Relaxed structures from a DFT study of the reaction Si(SiH3)4(g) → Si(SiH3)3* + SiH3* (dissociative adsorption) at two neighbouring rebonded atoms at a step's foot (bare Si and bare Si) on otherwise H-covered Si(001)-2×1 with rebonded SB steps

They can include metastable forms and reference structures, such as a clean host or a free molecule. Learned potentials proposed many of the starting structures, and made any amorphous part.

A molecule (12 H and 5 Si atoms), relaxed in r2SCAN+rVV10:
17
pbc="F F F"
Si -0.001 0 0
Si -0.004 -0.003 -2.335
H -1.393 -0.118 -2.849
H 0.59 1.255 -2.855
H 0.788 -1.148 -2.852
Si 2.202 -0.023 0.777
H 2.228 0.079 2.258
H 2.876 -1.284 0.376
H 2.962 1.12 0.211
Si -1.079 1.921 0.776
H -1.174 1.898 2.258
H -0.326 3.135 0.369
H -2.452 2.006 0.215
Si -1.119 -1.895 0.782
H -1.039 -1.967 2.264
H -2.55 -1.85 0.387
H -0.51 -3.125 0.215

A slab (102 H and 209 Si atoms), relaxed in r2SCAN+rVV10 with the first 128 atoms held:
311
Lattice="15.3748 0 0 0 30.7495 0 0 0 27.5" pbc="T T F"
H 1.922 0.789 6
H 5.766 0.789 6
H 9.609 0.789 6
H 13.453 0.789 6
H 1.922 3.055 6
H 5.766 3.055 6
H 9.609 3.055 6
H 13.453 3.055 6
H 1.922 4.633 6
H 5.766 4.633 6
H 9.609 4.633 6
H 13.453 4.633 6
H 1.922 6.899 6
H 5.766 6.899 6
H 9.609 6.899 6
H 13.453 6.899 6
H 1.922 8.476 6
H 5.766 8.476 6
H 9.609 8.476 6
H 13.453 8.476 6
H 1.922 10.742 6
H 5.766 10.742 6
H 9.609 10.742 6
H 13.453 10.742 6
H 1.922 12.32 6
H 5.766 12.32 6
H 9.609 12.32 6
H 13.453 12.32 6
H 1.922 14.586 6
H 5.766 14.586 6
H 9.609 14.586 6
H 13.453 14.586 6
H 1.922 16.164 6
H 5.766 16.164 6
H 9.609 16.164 6
H 13.453 16.164 6
H 1.922 18.43 6
H 5.766 18.43 6
H 9.609 18.43 6
H 13.453 18.43 6
H 1.922 20.007 6
H 5.766 20.007 6
H 9.609 20.007 6
H 13.453 20.007 6
H 1.922 22.273 6
H 5.766 22.273 6
H 9.609 22.273 6
H 13.453 22.273 6
H 1.922 23.851 6
H 5.766 23.851 6
H 9.609 23.851 6
H 13.453 23.851 6
H 1.922 26.117 6
H 5.766 26.117 6
H 9.609 26.117 6
H 13.453 26.117 6
H 1.922 27.695 6
H 5.766 27.695 6
H 9.609 27.695 6
H 13.453 27.695 6
H 1.922 29.961 6
H 5.766 29.961 6
H 9.609 29.961 6
H 13.453 29.961 6
Si 1.922 1.922 6.968
Si 5.766 1.922 6.968
Si 9.609 1.922 6.968
Si 13.453 1.922 6.968
Si 1.922 5.766 6.968
Si 5.766 5.766 6.968
Si 9.609 5.766 6.968
Si 13.453 5.766 6.968
Si 1.922 9.609 6.968
Si 5.766 9.609 6.968
Si 9.609 9.609 6.968
Si 13.453 9.609 6.968
Si 1.922 13.453 6.968
Si 5.766 13.453 6.968
Si 9.609 13.453 6.968
Si 13.453 13.453 6.968
Si 1.922 17.297 6.968
Si 5.766 17.297 6.968
Si 9.609 17.297 6.968
Si 13.453 17.297 6.968
Si 1.922 21.14 6.968
Si 5.766 21.14 6.968
Si 9.609 21.14 6.968
Si 13.453 21.14 6.968
Si 1.922 24.984 6.968
Si 5.766 24.984 6.968
Si 9.609 24.984 6.968
Si 13.453 24.984 6.968
Si 1.922 28.828 6.968
Si 5.766 28.828 6.968
Si 9.609 28.828 6.968
Si 13.453 28.828 6.968
Si 0 1.922 8.327
Si 3.844 1.922 8.327
Si 7.687 1.922 8.327
Si 11.531 1.922 8.327
Si 0 5.766 8.327
Si 3.844 5.766 8.327
Si 7.687 5.766 8.327
Si 11.531 5.766 8.327
Si 0 9.609 8.327
Si 3.844 9.609 8.327
Si 7.687 9.609 8.327
Si 11.531 9.609 8.327
Si 0 13.453 8.327
Si 3.844 13.453 8.327
Si 7.687 13.453 8.327
Si 11.531 13.453 8.327
Si 0 17.297 8.327
Si 3.844 17.297 8.327
Si 7.687 17.297 8.327
Si 11.531 17.297 8.327
Si 0 21.14 8.327
Si 3.844 21.14 8.327
Si 7.687 21.14 8.327
Si 11.531 21.14 8.327
Si 0 24.984 8.327
Si 3.844 24.984 8.327
Si 7.687 24.984 8.327
Si 11.531 24.984 8.327
Si 0 28.828 8.327
Si 3.844 28.828 8.327
Si 7.687 28.828 8.327
Si 11.531 28.828 8.327
Si 0.004 3.844 9.631
Si 3.848 3.845 9.631
Si 7.688 3.844 9.631
Si 11.532 3.844 9.63
Si 3.873 11.526 9.621
Si 7.646 11.53 9.61
Si 11.543 11.529 9.61
Si 15.357 11.523 9.621
Si 3.863 26.91 9.615
Si 7.668 26.91 9.615
Si 11.551 26.91 9.616
Si 15.355 26.91 9.616
Si 3.871 15.38 9.668
Si 7.659 15.381 9.669
Si 11.555 15.381 9.667
Si 15.353 15.38 9.67
Si 3.876 19.219 9.71
Si 7.653 19.219 9.71
Si 11.563 19.218 9.711
Si 15.342 19.218 9.711
Si 3.868 23.056 9.668
Si 7.662 23.057 9.668
Si 11.556 23.056 9.669
Si 15.35 23.056 9.669
Si 0.006 7.716 9.792
Si 3.858 7.72 9.803
Si 7.676 7.715 9.795
Si 11.525 7.717 9.793
Si 0 30.718 9.794
Si 3.845 30.718 9.793
Si 7.685 30.718 9.793
Si 11.535 30.718 9.792
Si 9.593 11.516 10.844
Si 1.926 3.844 10.945
Si 9.611 3.845 10.945
Si 13.455 3.838 10.943
Si 1.927 11.495 10.87
Si 9.609 15.39 10.95
Si 1.922 26.939 10.869
Si 9.609 26.939 10.868
Si 5.768 3.849 10.95
Si 5.767 11.56 10.983
Si 13.44 11.579 10.962
Si 1.925 15.378 10.954
Si 1.922 19.217 11.006
Si 9.608 19.221 11.005
Si 1.922 23.055 10.953
Si 9.609 23.057 10.952
Si 5.765 26.856 10.957
Si 13.453 26.856 10.957
Si 5.765 15.419 11.076
Si 13.453 15.433 11.069
Si 5.765 23.009 11.072
Si 13.453 23.008 11.073
Si 1.928 7.758 11.235
Si 9.6 7.763 11.227
Si 13.453 7.755 11.231
Si 5.764 19.218 11.173
Si 13.452 19.218 11.174
Si 1.923 30.678 11.234
Si 5.764 30.656 11.242
Si 9.612 30.674 11.228
Si 13.455 30.655 11.243
Si 5.774 7.802 11.273
Si 1.933 13.391 12.164
Si 9.579 13.402 12.152
Si 1.922 25.042 12.161
Si 9.609 25.043 12.161
Si 5.781 13.463 12.343
Si 13.465 13.474 12.338
Si 1.924 17.267 12.304
Si 9.604 17.274 12.304
Si 1.922 21.167 12.304
Si 9.608 21.17 12.304
Si 5.766 24.966 12.338
Si 13.453 24.966 12.338
Si 1.926 2.009 12.429
Si 5.764 1.999 12.421
Si 9.613 2.001 12.419
Si 13.458 1.998 12.425
Si 1.928 5.677 12.431
Si 5.774 5.691 12.436
Si 9.608 5.681 12.434
Si 13.457 5.674 12.431
Si 1.939 9.848 12.527
Si 9.464 9.866 12.48
Si 1.922 28.587 12.525
Si 9.61 28.587 12.524
Si 13.482 9.842 12.559
Si 5.854 9.895 12.617
Si 5.766 17.271 12.552
Si 13.453 17.273 12.559
Si 5.765 21.164 12.554
Si 13.453 21.164 12.556
Si 5.765 28.557 12.558
Si 13.454 28.556 12.559
Si 11.445 10.692 13.463
Si 11.459 13.196 13.539
Si 0.002 2.634 13.642
Si 3.85 2.637 13.643
Si 7.69 2.616 13.631
Si 11.534 2.626 13.636
Si 0.006 5.045 13.643
Si 3.852 5.049 13.646
Si 7.692 5.021 13.645
Si 11.533 5.035 13.639
Si 0.071 13.138 13.57
Si 3.794 13.124 13.569
Si 7.751 13.085 13.582
Si 0.063 25.302 13.567
Si 3.781 25.302 13.567
Si 7.749 25.304 13.567
Si 11.469 25.303 13.567
Si 0.04 10.642 13.742
Si 3.85 10.62 13.738
Si 0.024 27.801 13.737
Si 3.82 27.801 13.736
Si 7.711 27.803 13.735
Si 11.508 27.802 13.736
Si 0.118 17.181 13.804
Si 3.73 17.179 13.803
Si 7.798 17.182 13.805
Si 11.412 17.19 13.803
Si 0.116 21.256 13.804
Si 3.728 21.255 13.803
Si 7.802 21.258 13.803
Si 11.415 21.259 13.803
Si 7.741 10.565 14.023
H 10.395 7.974 14.682
Si 0.72 15.071 14.904
Si 3.141 15.061 14.898
Si 8.37 15.054 14.878
Si 10.788 15.091 14.91
Si 0.712 23.369 14.901
Si 3.132 23.369 14.9
Si 8.398 23.371 14.9
Si 10.818 23.371 14.901
H 0.001 2.108 15.04
H 3.848 2.108 15.04
H 7.693 2.09 15.029
H 11.532 2.104 15.035
H 11.54 5.541 15.046
H 0 5.572 15.041
H 3.844 5.572 15.045
Si 0.716 19.219 14.981
Si 3.131 19.217 14.979
Si 8.397 19.22 14.979
Si 10.812 19.225 14.983
H 7.714 5.491 15.06
H 0.033 10.144 15.149
H 11.233 10.232 15.112
H 0.04 28.293 15.146
H 3.805 28.293 15.146
H 7.727 28.295 15.145
H 11.492 28.294 15.145
H 7.086 7.807 15.207
H 3.775 10.151 15.153
Si 10.705 8.891 15.804
H 9.657 12.402 16.246
H 0.231 15.067 16.316
H 3.619 15.069 16.313
H 7.904 15.068 16.3
H 11.296 15.058 16.315
H 0.228 23.369 16.314
H 3.616 23.369 16.314
H 7.914 23.371 16.314
H 11.303 23.37 16.314
H 11.986 8.472 16.435
H 0.222 19.218 16.391
H 3.623 19.218 16.39
H 7.905 19.223 16.39
H 11.307 19.222 16.392
Si 6.99 8.423 16.552
H 5.872 9.394 16.615
H 7.396 12.206 17.109
Si 8.973 9.458 17.251
Si 8.806 11.793 17.305
H 6.704 7.328 17.529
H 9.286 12.305 18.62
H 9.903 7.183 19.292
Si 9.671 8.65 19.349
H 10.938 9.311 19.757
H 8.636 8.93 20.377

A slab (102 H and 209 Si atoms), relaxed in r2SCAN+rVV10 with the first 128 atoms held:
311
Lattice="15.3748 0 0 0 30.7495 0 0 0 27.5" pbc="T T F"
H 1.922 0.789 6
H 5.766 0.789 6
H 9.609 0.789 6
H 13.453 0.789 6
H 1.922 3.055 6
H 5.766 3.055 6
H 9.609 3.055 6
H 13.453 3.055 6
H 1.922 4.633 6
H 5.766 4.633 6
H 9.609 4.633 6
H 13.453 4.633 6
H 1.922 6.899 6
H 5.766 6.899 6
H 9.609 6.899 6
H 13.453 6.899 6
H 1.922 8.476 6
H 5.766 8.476 6
H 9.609 8.476 6
H 13.453 8.476 6
H 1.922 10.742 6
H 5.766 10.742 6
H 9.609 10.742 6
H 13.453 10.742 6
H 1.922 12.32 6
H 5.766 12.32 6
H 9.609 12.32 6
H 13.453 12.32 6
H 1.922 14.586 6
H 5.766 14.586 6
H 9.609 14.586 6
H 13.453 14.586 6
H 1.922 16.164 6
H 5.766 16.164 6
H 9.609 16.164 6
H 13.453 16.164 6
H 1.922 18.43 6
H 5.766 18.43 6
H 9.609 18.43 6
H 13.453 18.43 6
H 1.922 20.007 6
H 5.766 20.007 6
H 9.609 20.007 6
H 13.453 20.007 6
H 1.922 22.273 6
H 5.766 22.273 6
H 9.609 22.273 6
H 13.453 22.273 6
H 1.922 23.851 6
H 5.766 23.851 6
H 9.609 23.851 6
H 13.453 23.851 6
H 1.922 26.117 6
H 5.766 26.117 6
H 9.609 26.117 6
H 13.453 26.117 6
H 1.922 27.695 6
H 5.766 27.695 6
H 9.609 27.695 6
H 13.453 27.695 6
H 1.922 29.961 6
H 5.766 29.961 6
H 9.609 29.961 6
H 13.453 29.961 6
Si 1.922 1.922 6.968
Si 5.766 1.922 6.968
Si 9.609 1.922 6.968
Si 13.453 1.922 6.968
Si 1.922 5.766 6.968
Si 5.766 5.766 6.968
Si 9.609 5.766 6.968
Si 13.453 5.766 6.968
Si 1.922 9.609 6.968
Si 5.766 9.609 6.968
Si 9.609 9.609 6.968
Si 13.453 9.609 6.968
Si 1.922 13.453 6.968
Si 5.766 13.453 6.968
Si 9.609 13.453 6.968
Si 13.453 13.453 6.968
Si 1.922 17.297 6.968
Si 5.766 17.297 6.968
Si 9.609 17.297 6.968
Si 13.453 17.297 6.968
Si 1.922 21.14 6.968
Si 5.766 21.14 6.968
Si 9.609 21.14 6.968
Si 13.453 21.14 6.968
Si 1.922 24.984 6.968
Si 5.766 24.984 6.968
Si 9.609 24.984 6.968
Si 13.453 24.984 6.968
Si 1.922 28.828 6.968
Si 5.766 28.828 6.968
Si 9.609 28.828 6.968
Si 13.453 28.828 6.968
Si 0 1.922 8.327
Si 3.844 1.922 8.327
Si 7.687 1.922 8.327
Si 11.531 1.922 8.327
Si 0 5.766 8.327
Si 3.844 5.766 8.327
Si 7.687 5.766 8.327
Si 11.531 5.766 8.327
Si 0 9.609 8.327
Si 3.844 9.609 8.327
Si 7.687 9.609 8.327
Si 11.531 9.609 8.327
Si 0 13.453 8.327
Si 3.844 13.453 8.327
Si 7.687 13.453 8.327
Si 11.531 13.453 8.327
Si 0 17.297 8.327
Si 3.844 17.297 8.327
Si 7.687 17.297 8.327
Si 11.531 17.297 8.327
Si 0 21.14 8.327
Si 3.844 21.14 8.327
Si 7.687 21.14 8.327
Si 11.531 21.14 8.327
Si 0 24.984 8.327
Si 3.844 24.984 8.327
Si 7.687 24.984 8.327
Si 11.531 24.984 8.327
Si 0 28.828 8.327
Si 3.844 28.828 8.327
Si 7.687 28.828 8.327
Si 11.531 28.828 8.327
Si 0.001 3.844 9.63
Si 3.843 3.844 9.628
Si 7.687 3.844 9.63
Si 11.53 3.844 9.629
Si 3.875 11.525 9.623
Si 7.649 11.528 9.613
Si 11.542 11.528 9.613
Si 15.357 11.521 9.623
Si 3.863 26.91 9.615
Si 7.668 26.91 9.615
Si 11.551 26.911 9.616
Si 15.355 26.911 9.616
Si 3.873 15.38 9.668
Si 7.658 15.382 9.667
Si 11.556 15.382 9.666
Si 15.359 15.382 9.666
Si 3.878 19.219 9.71
Si 7.654 19.219 9.71
Si 11.564 19.219 9.711
Si 15.344 19.219 9.711
Si 3.869 23.057 9.668
Si 7.662 23.057 9.668
Si 11.556 23.057 9.669
Si 15.35 23.057 9.669
Si 0.004 7.717 9.795
Si 3.857 7.721 9.804
Si 7.677 7.715 9.795
Si 11.525 7.718 9.795
Si 3.843 30.717 9.791
Si 7.685 30.718 9.793
Si 11.535 30.717 9.792
Si 15.373 30.719 9.794
Si 1.923 3.844 10.945
Si 5.763 3.843 10.942
Si 9.61 3.845 10.944
Si 13.452 3.84 10.943
Si 1.929 11.496 10.87
Si 9.596 11.513 10.854
Si 9.607 15.395 10.944
Si 1.922 26.939 10.869
Si 9.609 26.939 10.868
Si 5.771 11.56 10.987
Si 13.439 11.578 10.966
Si 1.928 15.379 10.955
Si 1.924 19.218 11.006
Si 9.609 19.224 11.004
Si 1.922 23.056 10.953
Si 9.609 23.058 10.952
Si 5.765 26.855 10.957
Si 13.453 26.857 10.958
Si 5.766 15.419 11.078
Si 13.46 15.441 11.06
Si 5.766 23.008 11.072
Si 13.453 23.01 11.072
Si 1.927 7.758 11.236
Si 9.6 7.76 11.23
Si 13.451 7.759 11.238
Si 5.766 19.217 11.174
Si 13.454 19.221 11.173
Si 1.922 30.678 11.234
Si 5.762 30.653 11.238
Si 9.612 30.673 11.227
Si 13.453 30.658 11.244
Si 5.774 7.802 11.272
Si 9.578 13.411 12.145
Si 1.938 13.392 12.165
Si 1.922 25.043 12.161
Si 9.609 25.044 12.161
Si 5.783 13.464 12.347
Si 13.478 13.486 12.322
Si 1.927 17.268 12.304
Si 9.607 17.277 12.302
Si 1.923 21.168 12.304
Si 9.609 21.171 12.304
Si 5.766 24.966 12.338
Si 13.453 24.967 12.338
Si 1.922 2.008 12.428
Si 5.758 1.993 12.414
Si 9.614 2.001 12.417
Si 13.453 2.001 12.427
Si 1.924 5.677 12.431
Si 5.764 5.686 12.423
Si 9.604 5.678 12.434
Si 13.452 5.675 12.431
Si 1.94 9.849 12.527
Si 9.472 9.857 12.497
Si 1.922 28.587 12.525
Si 9.61 28.587 12.524
Si 13.481 9.848 12.579
Si 5.852 9.893 12.626
Si 5.768 17.27 12.553
Si 13.457 17.276 12.555
Si 5.766 21.164 12.555
Si 13.454 21.166 12.556
Si 5.765 28.556 12.558
Si 13.453 28.557 12.559
Si 11.441 10.721 13.474
Si 11.473 13.208 13.506
Si -0.001 2.635 13.642
Si 3.847 2.635 13.64
Si 7.684 2.606 13.62
Si 11.53 2.634 13.64
Si 0.001 5.046 13.643
Si 3.849 5.046 13.642
Si 7.679 5.006 13.621
Si 11.527 5.045 13.644
Si 0.074 13.143 13.568
Si 3.796 13.124 13.573
Si 7.756 13.091 13.585
Si 0.063 25.303 13.567
Si 3.782 25.303 13.567
Si 7.75 25.304 13.567
Si 11.469 25.304 13.567
Si 0.045 10.649 13.746
Si 3.848 10.619 13.742
Si 0.024 27.802 13.736
Si 3.82 27.801 13.736
Si 7.711 27.803 13.735
Si 11.507 27.802 13.736
Si 0.12 17.183 13.804
Si 3.733 17.179 13.804
Si 7.804 17.182 13.804
Si 11.416 17.195 13.798
Si 0.117 21.257 13.804
Si 3.729 21.256 13.803
Si 7.803 21.259 13.804
Si 11.416 21.261 13.803
Si 7.748 10.573 14.017
Si 0.721 15.074 14.904
Si 3.142 15.063 14.9
Si 8.383 15.057 14.881
Si 10.804 15.091 14.895
Si 0.713 23.37 14.901
Si 3.133 23.369 14.9
Si 8.399 23.372 14.9
Si 10.819 23.373 14.901
H -0.001 2.109 15.04
H 3.848 2.106 15.036
H 7.686 2.089 15.022
H 11.527 2.107 15.038
H 7.67 5.459 15.041
H 3.848 5.57 15.041
H 11.532 5.568 15.044
H 15.373 5.572 15.041
H 9.327 7.705 15.027
Si 0.717 19.22 14.981
Si 3.132 19.218 14.98
Si 8.4 19.221 14.979
Si 10.815 19.227 14.981
H 11.005 10.223 15.094
H 0.04 28.293 15.146
H 3.805 28.293 15.145
H 7.727 28.295 15.144
H 11.491 28.294 15.145
H 3.774 10.142 15.155
H 0.042 10.155 15.155
H 7.011 7.77 15.784
H 9.898 12.284 15.873
Si 8.431 7.767 16.213
H 11.315 15.044 16.298
H 0.231 15.069 16.315
H 3.62 15.07 16.316
H 7.922 15.077 16.303
H 0.228 23.369 16.314
H 3.617 23.369 16.314
H 7.914 23.371 16.314
H 11.304 23.371 16.314
Si 10.429 10.995 16.375
H 0.223 19.219 16.391
H 3.624 19.219 16.391
H 7.909 19.223 16.39
H 11.312 19.222 16.39
H 7.199 12.36 16.827
H 5.777 10.384 16.965
H 8.688 6.562 17.05
H 11.729 11.249 17.054
Si 8.852 9.693 17.467
Si 6.957 11.077 17.535
H 6.666 11.389 18.964
H 10.849 8.311 19.523
Si 9.646 9.179 19.616
H 10.015 10.421 20.344
H 8.601 8.463 20.392

A slab (102 H and 209 Si atoms), relaxed in r2SCAN+rVV10 with the first 128 atoms held:
311
Lattice="15.3748 0 0 0 30.7495 0 0 0 27.5" pbc="T T F"
H 1.922 0.789 6
H 5.766 0.789 6
H 9.609 0.789 6
H 13.453 0.789 6
H 1.922 3.055 6
H 5.766 3.055 6
H 9.609 3.055 6
H 13.453 3.055 6
H 1.922 4.633 6
H 5.766 4.633 6
H 9.609 4.633 6
H 13.453 4.633 6
H 1.922 6.899 6
H 5.766 6.899 6
H 9.609 6.899 6
H 13.453 6.899 6
H 1.922 8.476 6
H 5.766 8.476 6
H 9.609 8.476 6
H 13.453 8.476 6
H 1.922 10.742 6
H 5.766 10.742 6
H 9.609 10.742 6
H 13.453 10.742 6
H 1.922 12.32 6
H 5.766 12.32 6
H 9.609 12.32 6
H 13.453 12.32 6
H 1.922 14.586 6
H 5.766 14.586 6
H 9.609 14.586 6
H 13.453 14.586 6
H 1.922 16.164 6
H 5.766 16.164 6
H 9.609 16.164 6
H 13.453 16.164 6
H 1.922 18.43 6
H 5.766 18.43 6
H 9.609 18.43 6
H 13.453 18.43 6
H 1.922 20.007 6
H 5.766 20.007 6
H 9.609 20.007 6
H 13.453 20.007 6
H 1.922 22.273 6
H 5.766 22.273 6
H 9.609 22.273 6
H 13.453 22.273 6
H 1.922 23.851 6
H 5.766 23.851 6
H 9.609 23.851 6
H 13.453 23.851 6
H 1.922 26.117 6
H 5.766 26.117 6
H 9.609 26.117 6
H 13.453 26.117 6
H 1.922 27.695 6
H 5.766 27.695 6
H 9.609 27.695 6
H 13.453 27.695 6
H 1.922 29.961 6
H 5.766 29.961 6
H 9.609 29.961 6
H 13.453 29.961 6
Si 1.922 1.922 6.968
Si 5.766 1.922 6.968
Si 9.609 1.922 6.968
Si 13.453 1.922 6.968
Si 1.922 5.766 6.968
Si 5.766 5.766 6.968
Si 9.609 5.766 6.968
Si 13.453 5.766 6.968
Si 1.922 9.609 6.968
Si 5.766 9.609 6.968
Si 9.609 9.609 6.968
Si 13.453 9.609 6.968
Si 1.922 13.453 6.968
Si 5.766 13.453 6.968
Si 9.609 13.453 6.968
Si 13.453 13.453 6.968
Si 1.922 17.297 6.968
Si 5.766 17.297 6.968
Si 9.609 17.297 6.968
Si 13.453 17.297 6.968
Si 1.922 21.14 6.968
Si 5.766 21.14 6.968
Si 9.609 21.14 6.968
Si 13.453 21.14 6.968
Si 1.922 24.984 6.968
Si 5.766 24.984 6.968
Si 9.609 24.984 6.968
Si 13.453 24.984 6.968
Si 1.922 28.828 6.968
Si 5.766 28.828 6.968
Si 9.609 28.828 6.968
Si 13.453 28.828 6.968
Si 0 1.922 8.327
Si 3.844 1.922 8.327
Si 7.687 1.922 8.327
Si 11.531 1.922 8.327
Si 0 5.766 8.327
Si 3.844 5.766 8.327
Si 7.687 5.766 8.327
Si 11.531 5.766 8.327
Si 0 9.609 8.327
Si 3.844 9.609 8.327
Si 7.687 9.609 8.327
Si 11.531 9.609 8.327
Si 0 13.453 8.327
Si 3.844 13.453 8.327
Si 7.687 13.453 8.327
Si 11.531 13.453 8.327
Si 0 17.297 8.327
Si 3.844 17.297 8.327
Si 7.687 17.297 8.327
Si 11.531 17.297 8.327
Si 0 21.14 8.327
Si 3.844 21.14 8.327
Si 7.687 21.14 8.327
Si 11.531 21.14 8.327
Si 0 24.984 8.327
Si 3.844 24.984 8.327
Si 7.687 24.984 8.327
Si 11.531 24.984 8.327
Si 0 28.828 8.327
Si 3.844 28.828 8.327
Si 7.687 28.828 8.327
Si 11.531 28.828 8.327
Si 3.844 3.844 9.631
Si 7.686 3.844 9.631
Si 11.529 3.844 9.631
Si 15.373 3.844 9.629
Si 3.869 11.525 9.618
Si 7.669 11.527 9.615
Si 11.557 11.528 9.611
Si 15.356 11.527 9.613
Si 3.863 26.91 9.616
Si 7.668 26.91 9.616
Si 11.55 26.911 9.616
Si 15.355 26.91 9.616
Si 3.869 15.38 9.669
Si 7.663 15.381 9.669
Si 11.556 15.38 9.669
Si 15.347 15.381 9.667
Si 3.876 19.218 9.711
Si 7.654 19.218 9.711
Si 11.563 19.218 9.711
Si 15.342 19.218 9.711
Si 3.868 23.056 9.669
Si 7.662 23.056 9.669
Si 11.556 23.056 9.669
Si 15.35 23.056 9.669
Si 3.848 7.718 9.797
Si 7.683 7.717 9.797
Si 11.533 7.717 9.794
Si 15.373 7.717 9.794
Si 3.845 30.719 9.794
Si 7.686 30.718 9.794
Si 11.532 30.719 9.795
Si 15.371 30.718 9.793
Si 1.92 3.841 10.943
Si 5.764 3.846 10.949
Si 9.607 3.846 10.946
Si 13.451 3.844 10.945
Si 1.922 11.499 10.864
Si 9.615 11.505 10.857
Si 1.919 15.386 10.947
Si 1.922 26.939 10.869
Si 9.609 26.94 10.869
Si 5.772 11.575 10.965
Si 13.456 11.581 10.957
Si 9.61 15.382 10.954
Si 1.922 19.219 11.007
Si 9.609 19.218 11.007
Si 1.922 23.056 10.953
Si 9.609 23.056 10.953
Si 5.765 26.856 10.958
Si 13.453 26.857 10.958
Si 5.767 15.428 11.073
Si 13.452 15.427 11.073
Si 5.765 23.008 11.073
Si 13.453 23.008 11.073
Si 1.922 7.755 11.233
Si 9.608 7.757 11.232
Si 13.453 7.776 11.244
Si 5.766 19.218 11.175
Si 13.453 19.218 11.174
Si 1.92 30.676 11.231
Si 5.766 30.657 11.243
Si 9.609 30.68 11.235
Si 13.452 30.659 11.245
Si 5.765 7.778 11.256
Si 1.915 13.399 12.15
Si 9.611 13.393 12.16
Si 1.922 25.043 12.161
Si 9.609 25.043 12.161
Si 5.767 13.47 12.339
Si 13.452 13.47 12.339
Si 1.921 17.269 12.304
Si 9.609 17.268 12.306
Si 1.922 21.168 12.304
Si 9.609 21.167 12.304
Si 5.765 24.966 12.338
Si 13.453 24.966 12.338
Si 1.917 2.004 12.424
Si 5.766 2 12.424
Si 9.607 2.011 12.43
Si 13.451 2.003 12.427
Si 1.919 5.674 12.429
Si 5.761 5.684 12.441
Si 9.606 5.68 12.432
Si 13.451 5.684 12.427
Si 1.917 9.848 12.517
Si 9.611 9.857 12.503
Si 1.921 28.587 12.525
Si 9.609 28.588 12.526
Si 5.774 9.879 12.578
Si 13.455 9.878 12.555
Si 5.766 17.271 12.557
Si 13.452 17.272 12.557
Si 5.765 21.164 12.556
Si 13.453 21.164 12.556
Si 5.766 28.557 12.559
Si 13.452 28.557 12.56
Si 3.841 2.622 13.635
Si 7.684 2.637 13.644
Si 11.531 2.639 13.643
Si 15.372 2.636 13.641
Si 3.836 5.029 13.642
Si 15.371 5.047 13.643
Si 11.53 5.051 13.643
Si 0.063 13.134 13.565
Si 3.772 13.144 13.552
Si 7.752 13.132 13.567
Si 11.468 13.13 13.569
Si 0.062 25.303 13.567
Si 3.781 25.303 13.567
Si 7.75 25.302 13.567
Si 11.468 25.303 13.567
Si 7.685 5.049 13.65
Si 0.025 10.636 13.735
Si 11.508 10.629 13.728
Si 3.811 10.657 13.713
Si 0.023 27.801 13.736
Si 3.82 27.802 13.736
Si 7.711 27.801 13.737
Si 11.507 27.801 13.737
Si 7.731 10.63 13.758
Si 0.115 17.18 13.804
Si 3.728 17.18 13.805
Si 7.803 17.178 13.806
Si 11.415 17.178 13.806
Si 0.115 21.256 13.804
Si 3.728 21.256 13.804
Si 7.803 21.255 13.804
Si 11.415 21.255 13.804
H 5.211 7.859 14.88
Si 0.712 15.067 14.901
Si 3.132 15.065 14.898
Si 8.398 15.062 14.904
Si 10.819 15.064 14.903
Si 0.711 23.369 14.901
Si 3.132 23.369 14.901
Si 8.399 23.369 14.901
Si 10.819 23.369 14.901
H -0.001 2.109 15.039
H 3.84 2.098 15.034
H 7.685 2.108 15.041
H 11.53 2.113 15.04
H -0.001 5.573 15.04
H 7.691 5.573 15.049
H 11.531 5.577 15.041
Si 0.714 19.218 14.981
Si 3.129 19.218 14.981
Si 8.402 19.217 14.981
Si 10.816 19.217 14.981
H 3.813 5.521 15.051
H 0.044 10.143 15.144
H 11.497 10.129 15.134
H 3.769 10.195 15.134
H 0.04 28.293 15.146
H 3.804 28.293 15.146
H 7.726 28.293 15.146
H 11.491 28.293 15.146
H 8.689 8.466 15.838
Si 8.102 9.836 15.935
H 5.512 12.531 15.951
H 3.626 15.05 16.309
H 0.227 15.065 16.314
H 7.91 15.058 16.316
H 11.305 15.064 16.316
H 0.227 23.369 16.314
H 3.616 23.369 16.314
H 7.915 23.369 16.314
H 11.303 23.369 16.314
Si 4.994 7.921 16.353
H 0.221 19.218 16.391
H 3.622 19.218 16.391
H 7.909 19.218 16.392
H 11.309 19.218 16.391
H 3.535 7.976 16.621
H 9.129 10.719 16.559
H 5.545 6.672 16.946
Si 5.179 11.84 17.228
Si 6.18 9.724 17.258
H 3.701 11.789 17.364
H 5.737 12.65 18.343
H 7.636 7.937 19.423
Si 6.802 9.166 19.441
H 7.584 10.272 20.05
H 5.605 8.912 20.284
